Relaxed structures from a DFT study of these cases:
- P in place of one Nb atom in the top plane of the Nb(110) surface
- P in place of one Nb atom 2.2 Å below the Nb(110) surface
- P in place of one Nb atom 4.6 Å below the Nb(110) surface

They can include metastable forms, forms that only their symmetry keeps from distorting, and reference structures, such as a clean host or a free molecule. Many lattices were held, and may come from another functional. Learned potentials proposed many of the starting structures, and made any amorphous part.

A slab (47 Nb and 1 P atoms), relaxed in rev-vdW-DF2 with the first 16 atoms held:
48
Lattice="8.0564 0 0 -2.6855 7.5957 0 0 0 25.1" pbc="T T F"
Nb 4.028 0 5.5
Nb 6.714 0.949 5.5
Nb 1.343 1.899 5.5
Nb 4.028 2.848 5.5
Nb -1.343 3.798 5.5
Nb 1.343 4.747 5.5
Nb 4.028 5.697 5.5
Nb -1.343 6.646 5.5
Nb 0 0 7.826
Nb 2.686 0.949 7.826
Nb 5.371 1.899 7.826
Nb 0 2.848 7.826
Nb 2.686 3.798 7.826
Nb 5.371 4.747 7.826
Nb 0 5.697 7.826
Nb 2.686 6.646 7.826
Nb 4.028 0 10.148
Nb 6.715 0.948 10.147
Nb -1.343 3.797 10.148
Nb -1.344 6.647 10.146
Nb 1.343 1.899 10.162
Nb 4.031 2.846 10.159
Nb 1.34 4.748 10.159
Nb 4.028 5.696 10.162
Nb 5.349 1.913 12.448
Nb 0.023 5.678 12.449
Nb 2.675 0.944 12.491
Nb 0.001 2.835 12.491
Nb 2.686 3.795 12.493
Nb 5.371 4.757 12.491
Nb 2.697 6.647 12.491
Nb -2.685 7.594 12.48
Nb 6.697 0.959 14.777
Nb 1.336 1.883 14.837
Nb 4.031 2.844 14.845
Nb -1.34 3.794 14.8
Nb 1.344 4.744 14.845
Nb 4.039 5.706 14.837
Nb -1.321 6.629 14.777
Nb 1.345 7.592 14.8
P 5.372 7.591 16.8
Nb 2.736 0.971 17.015
Nb 0.013 2.898 17.017
Nb 5.366 4.689 17.015
Nb 2.641 6.615 17.015
Nb 5.417 1.864 17.066
Nb 2.689 3.793 17.097
Nb -0.039 5.722 17.066

A slab (47 Nb and 1 P atoms), relaxed in rev-vdW-DF2 with the first 16 atoms held:
48
Lattice="8.0564 0 0 -2.6855 7.5957 0 0 0 25.1" pbc="T T F"
Nb 4.028 0 5.5
Nb 6.714 0.949 5.5
Nb 1.343 1.899 5.5
Nb 4.028 2.848 5.5
Nb -1.343 3.798 5.5
Nb 1.343 4.747 5.5
Nb 4.028 5.697 5.5
Nb -1.343 6.646 5.5
Nb 0 0 7.826
Nb 2.686 0.949 7.826
Nb 5.371 1.899 7.826
Nb 0 2.848 7.826
Nb 2.686 3.798 7.826
Nb 5.371 4.747 7.826
Nb 0 5.697 7.826
Nb 2.686 6.646 7.826
Nb 4.01 0.013 10.132
Nb -1.323 3.784 10.132
Nb 4.029 5.696 10.147
Nb 6.716 0.948 10.165
Nb 1.343 1.898 10.163
Nb 4.027 2.849 10.165
Nb 1.345 4.745 10.164
Nb -1.344 6.647 10.165
Nb 5.393 4.731 12.439
Nb 2.666 6.659 12.439
Nb 2.674 0.957 12.494
Nb 5.372 1.897 12.462
Nb 0.014 2.838 12.494
Nb 2.719 3.842 12.525
Nb 0.001 5.695 12.462
Nb 5.34 7.548 12.525
P 4.029 5.695 14.504
Nb 6.724 0.932 14.829
Nb 1.344 1.897 14.806
Nb 4.021 2.861 14.829
Nb 6.68 3.82 14.757
Nb 1.361 4.742 14.829
Nb -1.358 6.648 14.829
Nb 1.38 7.569 14.757
Nb 5.275 4.814 16.825
Nb 2.78 6.578 16.827
Nb 2.721 0.923 17
Nb 5.371 1.896 17.045
Nb -0.032 2.87 16.998
Nb 0.002 5.696 17.044
Nb 0.061 0.084 17.122
Nb 2.626 3.711 17.121

A slab (47 Nb and 1 P atoms), relaxed in rev-vdW-DF2 with the first 16 atoms held:
48
Lattice="8.0564 0 0 -2.6855 7.5957 0 0 0 25.1" pbc="T T F"
Nb 4.028 0 5.5
Nb 6.714 0.949 5.5
Nb 1.343 1.899 5.5
Nb 4.028 2.848 5.5
Nb -1.343 3.798 5.5
Nb 1.343 4.747 5.5
Nb 4.028 5.697 5.5
Nb -1.343 6.646 5.5
Nb 0 0 7.826
Nb 2.686 0.949 7.826
Nb 5.371 1.899 7.826
Nb 0 2.848 7.826
Nb 2.686 3.798 7.826
Nb 5.371 4.747 7.826
Nb 0 5.697 7.826
Nb 2.686 6.646 7.826
Nb 4.033 0.007 10.147
Nb 1.343 1.899 10.138
Nb 6.709 3.791 10.148
Nb 4.028 5.697 10.138
Nb 6.69 0.966 10.153
Nb 4.052 2.831 10.153
Nb 1.355 4.739 10.168
Nb -1.354 6.655 10.168
Nb 8.016 0.028 12.434
Nb 2.713 0.973 12.429
Nb -0.027 2.824 12.429
Nb 2.726 3.769 12.434
Nb 5.357 4.713 12.429
Nb 0 5.696 12.436
Nb 2.699 6.679 12.429
P 5.373 1.899 12.451
Nb 4.04 0.015 14.722
Nb 6.702 0.957 14.728
Nb 1.343 1.898 14.738
Nb 4.041 2.839 14.728
Nb 6.702 3.781 14.722
Nb 1.348 4.743 14.724
Nb 4.028 5.696 14.738
Nb -1.347 6.649 14.723
Nb 2.701 0.961 16.955
Nb 5.371 1.898 16.98
Nb -0.015 2.835 16.954
Nb 2.661 3.815 16.987
Nb 5.364 4.727 16.954
Nb 0 5.696 16.973
Nb 2.692 6.663 16.954
Nb -2.66 7.577 16.987
